Relaxed structures: F-43m ZnTe(110) on F-43m InP(110)

1 cell of ZnTe(110) on 1 of InP(110), with [1-10] along [1-10]; the film is strained by −3.3% and −3.3% in the plane and +2.6% along its normal. The learned potential PET-MAD placed the film on the substrate, for up to three pairs of terminations. DFT then relaxed up to 6 Å on each side of the interface, with the rest of the substrate held and the rest of the film rigid, and the same atoms of each slab alone.

The slab of F-43m InP(110) alone (11 In and 11 P atoms), relaxed in r2SCAN+rVV10:
22
Lattice="4.162 0 0 0 5.886 0 0 0 34.56" pbc="T T F"
P 2.079 4.235 6.658
In 4.16 5.468 7.319
In 2.084 2.93 8.879
P 0.002 1.466 8.979
P 2.082 4.383 11.012
In 0.002 5.865 11.072
P 0 1.472 13.119
In 2.081 2.943 13.119
In 0 0 15.2
P 2.081 4.415 15.2
P 0 1.472 17.281
In 2.081 2.943 17.281
In 0 0 19.362
P 2.081 4.415 19.362
P 0 1.472 21.443
In 2.081 2.943 21.443
In 4.161 5.865 23.496
P 2.08 4.383 23.551
P 4.159 1.468 25.586
In 2.078 2.94 25.697
In 4.158 5.464 27.25
P 2.077 4.228 27.916
